Relaxed structures from a DFT study of Tl on Si's site at the intrinsic stacking fault on (111) in Si (Fd-3m)

They can include metastable forms, forms that only their symmetry keeps from distorting, and reference structures, such as a clean host or a free molecule. Many lattices were held, and may come from another functional. Learned potentials proposed many of the starting structures, and made any amorphous part.

A periodic cell with the fault and a point defect at one site (191 Si and 1 Tl atoms, charge -1), relaxed in r2SCAN:
192
Lattice="11.54 -6.6626 0 0 13.3252 0 0 0 25.1684" pbc="T T T"
Si 5.78 -3.336 2.338
Si 9.611 -3.289 2.346
Tl 0 0 2.33
Si 3.886 -0.016 2.347
Si 7.694 0.001 2.334
Si 5.76 3.326 2.339
Si 9.582 3.305 2.346
Si 1.929 3.375 2.346
Si 7.654 6.647 2.346
Si 0 6.674 2.339
Si 3.847 6.663 2.334
Si 1.957 9.968 2.346
Si 7.704 -4.448 3.116
Si 5.802 -1.117 3.114
Si 9.608 -1.08 3.114
Si 3.836 2.215 3.116
Si 7.671 2.198 3.115
Si 5.74 5.545 3.114
Si 1.933 5.583 3.115
Si 0 8.896 3.116
Si 3.869 8.861 3.114
Si 2.061 -1.19 3.175
Si 0 2.38 3.175
Si 9.48 5.473 3.175
Si 7.695 -4.441 5.473
Si 1.957 -1.129 5.499
Si 5.772 -1.113 5.475
Si 9.619 -1.105 5.475
Si 3.845 2.222 5.473
Si 7.688 2.222 5.475
Si 0 2.261 5.499
Si 5.768 5.549 5.475
Si 9.583 5.533 5.499
Si 1.921 5.558 5.475
Si 0 8.885 5.473
Si 3.851 8.885 5.474
Si 9.62 -5.554 6.249
Si 1.92 1.109 6.248
Si 0.001 11.109 6.248
Si 3.864 -2.23 6.293
Si 7.696 -2.219 6.258
Si 5.769 1.109 6.258
Si 9.614 1.114 6.258
Si 3.844 4.444 6.258
Si 7.676 4.433 6.293
Si 0 4.462 6.293
Si 1.926 7.777 6.258
Si 5.771 7.772 6.258
Si 9.616 -5.55 8.604
Si 3.864 -2.229 8.635
Si 7.696 -2.22 8.613
Si 1.923 1.112 8.603
Si 5.767 1.11 8.613
Si 9.615 1.115 8.613
Si 3.843 4.443 8.613
Si 7.676 4.433 8.635
Si 0 4.463 8.635
Si 1.924 7.778 8.613
Si 5.772 7.772 8.613
Si 0 11.105 8.603
Si 5.783 -3.337 9.417
Si 9.619 -3.33 9.402
Si 0 0.001 9.395
Si 3.845 0 9.402
Si 7.693 0.002 9.402
Si 1.921 3.333 9.402
Si 5.757 3.326 9.417
Si 9.615 3.335 9.402
Si 0 6.679 9.417
Si 3.847 6.665 9.401
Si 7.695 6.662 9.402
Si 1.925 9.998 9.402
Si 5.776 -3.333 11.783
Si 9.616 -3.33 11.773
Si 0 0.002 11.768
Si 3.846 0.003 11.773
Si 7.693 0.002 11.773
Si 1.924 3.333 11.773
Si 5.764 3.33 11.783
Si 9.618 3.334 11.773
Si 0 6.671 11.783
Si 3.847 6.665 11.773
Si 7.694 6.666 11.772
Si 1.922 9.996 11.773
Si 9.618 -5.551 12.566
Si 3.847 -2.219 12.562
Si 7.696 -2.218 12.57
Si 1.922 1.112 12.566
Si 5.769 1.109 12.57
Si 9.614 1.115 12.571
Si 0 4.444 12.562
Si 3.843 4.445 12.571
Si 7.693 4.444 12.562
Si 1.926 7.777 12.571
Si 5.77 7.772 12.57
Si 0 11.108 12.566
Si 9.617 -5.551 14.937
Si 3.844 -2.218 14.93
Si 7.694 -2.218 14.94
Si 1.923 1.112 14.937
Si 5.771 1.111 14.94
Si 9.615 1.112 14.94
Si 0 4.441 14.931
Si 3.846 4.444 14.94
Si 7.696 4.445 14.931
Si 1.925 7.775 14.94
Si 5.769 7.773 14.94
Si 0 11.107 14.937
Si 5.765 -3.327 15.72
Si 9.618 -3.329 15.726
Si 0 0.002 15.73
Si 3.846 0.001 15.726
Si 7.694 0.002 15.731
Si 1.922 3.333 15.726
Si 5.775 3.336 15.72
Si 9.616 3.334 15.726
Si 0 6.659 15.72
Si 3.847 6.664 15.731
Si 7.694 6.663 15.726
Si 1.924 9.997 15.726
Si 5.762 -3.326 18.069
Si 9.616 -3.331 18.078
Si 0 0.001 18.084
Si 3.847 0.001 18.078
Si 7.693 0.001 18.084
Si 1.924 3.332 18.078
Si 5.778 3.337 18.069
Si 9.617 3.332 18.078
Si 0 6.654 18.07
Si 3.846 6.663 18.084
Si 7.693 6.664 18.078
Si 1.923 9.994 18.078
Si 7.682 -4.435 18.846
Si 3.857 2.228 18.846
Si 0 8.872 18.847
Si 1.925 -1.111 18.866
Si 5.769 -1.109 18.866
Si 9.617 -1.111 18.866
Si 0 2.224 18.867
Si 7.695 2.223 18.867
Si 1.923 5.551 18.867
Si 5.771 5.554 18.866
Si 9.615 5.552 18.866
Si 3.845 8.885 18.866
Si 7.679 -4.433 21.193
Si 1.923 -1.11 21.22
Si 5.769 -1.109 21.222
Si 9.616 -1.111 21.222
Si 0 2.22 21.22
Si 3.861 2.23 21.193
Si 7.695 2.222 21.223
Si 1.924 5.551 21.223
Si 5.771 5.554 21.222
Si 9.618 5.553 21.22
Si 0 8.866 21.193
Si 3.845 8.884 21.223
Si 9.592 -5.538 21.977
Si 3.846 -2.22 22.009
Si 7.692 -2.222 22.005
Si 1.948 1.125 21.977
Si 5.77 1.113 22.006
Si 9.618 1.11 22.006
Si 0 4.441 22.009
Si 3.849 4.441 22.005
Si 7.694 4.443 22.009
Si 1.922 7.772 22.006
Si 5.77 7.776 22.005
Si 0 11.076 21.977
Si 9.607 -5.547 24.317
Si 1.933 1.116 24.317
Si 0 11.092 24.317
Si 3.848 -2.222 24.366
Si 7.7 -2.224 24.364
Si 5.763 1.108 24.364
Si 9.616 1.118 24.364
Si 0 4.443 24.366
Si 3.84 4.439 24.364
Si 7.692 4.441 24.366
Si 1.923 7.781 24.364
Si 5.777 7.77 24.364
Si 0 0 24.969
Si 5.774 -3.333 25.149
Si 7.693 0 25.145
Si 5.766 3.33 25.149
Si 0 6.667 25.149
Si 3.847 6.663 25.144
Si 9.622 -3.338 25.152
Si 3.839 -0.002 25.153
Si 1.918 3.325 25.152
Si 9.619 3.339 25.152
Si 7.702 6.662 25.152
Si 1.921 10.002 25.153

A periodic cell with the fault and a point defect at one site (191 Si and 1 Tl atoms, charge -1), relaxed in r2SCAN:
192
Lattice="11.54 -6.6626 0 0 13.3252 0 0 0 25.1684" pbc="T T T"
Si 5.766 -3.329 2.33
Si 9.619 -3.339 2.328
Si 3.839 0.003 2.328
Si 7.693 0.001 2.334
Si 1.921 3.324 2.328
Si 5.774 3.334 2.331
Si 9.622 3.338 2.328
Si 0 6.659 2.331
Si 3.847 6.663 2.334
Si 7.701 6.665 2.328
Si 1.918 10 2.328
Si 0.001 0 2.506
Si 7.692 -4.44 3.115
Si 5.764 -1.106 3.115
Si 9.616 -1.117 3.116
Si 3.849 2.223 3.115
Si 7.7 2.225 3.116
Si 1.924 5.546 3.115
Si 5.776 5.557 3.116
Si 0 8.882 3.115
Si 3.841 8.887 3.115
Si 1.933 -1.115 3.162
Si 0.001 2.232 3.162
Si 9.608 5.547 3.162
Si 7.694 -4.441 5.472
Si 1.947 -1.123 5.503
Si 5.77 -1.111 5.473
Si 9.618 -1.109 5.474
Si 0 2.249 5.503
Si 3.846 2.222 5.472
Si 7.691 2.223 5.474
Si 9.593 5.539 5.503
Si 1.921 5.554 5.474
Si 5.77 5.551 5.474
Si 0 8.885 5.472
Si 3.848 8.885 5.474
Si 9.617 -5.552 6.26
Si 3.861 -2.228 6.284
Si 7.694 -2.22 6.257
Si 1.923 1.111 6.26
Si 5.769 1.11 6.257
Si 9.615 1.112 6.257
Si 3.845 4.443 6.257
Si 7.679 4.434 6.285
Si 0 4.459 6.284
Si 1.924 7.775 6.257
Si 5.77 7.773 6.257
Si 0 11.106 6.26
Si 9.614 -5.55 8.612
Si 3.856 -2.226 8.629
Si 7.693 -2.22 8.612
Si 1.924 1.113 8.612
Si 5.768 1.111 8.612
Si 9.615 1.112 8.612
Si 3.845 4.443 8.612
Si 7.682 4.437 8.63
Si -0.001 4.454 8.63
Si 1.923 7.775 8.612
Si 5.77 7.773 8.612
Si -0.001 11.103 8.612
Si 5.777 -3.335 9.412
Si 9.616 -3.329 9.404
Si -0.001 0.001 9.4
Si 3.847 0.001 9.404
Si 7.692 0.001 9.401
Si 1.923 3.333 9.404
Si 5.762 3.328 9.412
Si 9.615 3.332 9.404
Si -0.001 6.673 9.412
Si 3.846 6.664 9.401
Si 7.692 6.663 9.404
Si 1.924 9.995 9.404
Si 5.773 -3.332 11.78
Si 9.615 -3.331 11.773
Si -0.001 0.001 11.771
Si 3.846 0.003 11.773
Si 7.693 0.001 11.773
Si 1.924 3.332 11.774
Si 5.766 3.331 11.78
Si 9.617 3.332 11.774
Si -0.001 6.668 11.78
Si 3.846 6.664 11.773
Si 7.693 6.665 11.773
Si 1.922 9.994 11.773
Si 9.617 -5.551 12.568
Si 3.845 -2.219 12.561
Si 7.694 -2.219 12.57
Si 1.922 1.111 12.568
Si 5.769 1.109 12.57
Si 9.614 1.112 12.57
Si -0.001 4.442 12.562
Si 3.844 4.444 12.57
Si 7.693 4.443 12.562
Si 1.924 7.775 12.57
Si 5.769 7.772 12.57
Si -0.001 11.106 12.568
Si 9.617 -5.552 14.939
Si 3.842 -2.217 14.929
Si 7.693 -2.219 14.94
Si 1.922 1.111 14.939
Si 5.77 1.111 14.94
Si 9.616 1.111 14.94
Si 0 4.438 14.929
Si 3.846 4.443 14.94
Si 7.698 4.445 14.929
Si 1.924 7.774 14.94
Si 5.769 7.774 14.94
Si 0 11.106 14.939
Si 5.763 -3.326 15.717
Si 9.618 -3.33 15.727
Si 0 0.001 15.733
Si 3.846 0 15.727
Si 7.693 0.001 15.73
Si 1.922 3.332 15.727
Si 5.777 3.336 15.717
Si 9.616 3.334 15.727
Si 0 6.655 15.717
Si 3.847 6.664 15.731
Si 7.694 6.663 15.727
Si 1.924 9.996 15.727
Si 5.758 -3.324 18.065
Si 9.616 -3.333 18.079
Si 0 0 18.088
Si 3.845 0.002 18.08
Si 7.693 0.001 18.083
Si 1.924 3.329 18.08
Si 5.783 3.339 18.065
Si 9.619 3.332 18.08
Si 0 6.648 18.065
Si 3.847 6.663 18.083
Si 7.695 6.665 18.079
Si 1.921 9.995 18.08
Si 7.677 -4.431 18.84
Si 3.864 2.232 18.84
Si 0 8.864 18.841
Si 1.924 -1.11 18.875
Si 5.767 -1.107 18.865
Si 9.616 -1.114 18.866
Si 0 2.221 18.875
Si 7.697 2.223 18.866
Si 1.924 5.549 18.866
Si 5.773 5.555 18.865
Si 9.617 5.553 18.875
Si 3.843 8.886 18.865
Si 7.677 -4.432 21.185
Si 1.92 -1.108 21.232
Si 5.769 -1.107 21.222
Si 9.615 -1.113 21.222
Si 0 2.217 21.232
Si 3.864 2.231 21.184
Si 7.697 2.221 21.222
Si 1.925 5.55 21.222
Si 5.772 5.556 21.222
Si 9.621 5.554 21.232
Si 0 8.864 21.185
Si 3.843 8.884 21.222
Si 9.583 -5.532 21.981
Si 3.846 -2.22 22.008
Si 7.689 -2.221 22.005
Si 1.958 1.131 21.981
Si 5.772 1.116 22.005
Si 9.62 1.107 22.005
Si 0 4.441 22.008
Si 3.852 4.442 22.005
Si 7.695 4.443 22.008
Si 1.921 7.77 22.005
Si 5.768 7.778 22.005
Si 0 11.065 21.981
Si 9.479 -5.472 24.305
Si 2.062 1.191 24.305
Si 0 10.945 24.305
Si 3.836 -2.214 24.365
Si 7.672 -2.198 24.365
Si 5.801 1.118 24.365
Si 9.608 1.081 24.365
Si 0 4.429 24.365
Si 7.705 4.448 24.365
Si 3.869 4.465 24.365
Si 1.933 7.743 24.365
Si 5.74 7.781 24.365
Si 5.76 -3.325 25.141
Si 9.583 -3.305 25.135
Tl 0.001 0 25.145
Si 3.887 0.017 25.134
Si 7.694 0 25.144
Si 5.781 3.338 25.141
Si 9.611 3.289 25.134
Si 1.958 3.358 25.134
Si 0 6.651 25.141
Si 3.848 6.663 25.144
Si 7.654 6.679 25.135
Si 1.93 9.951 25.134
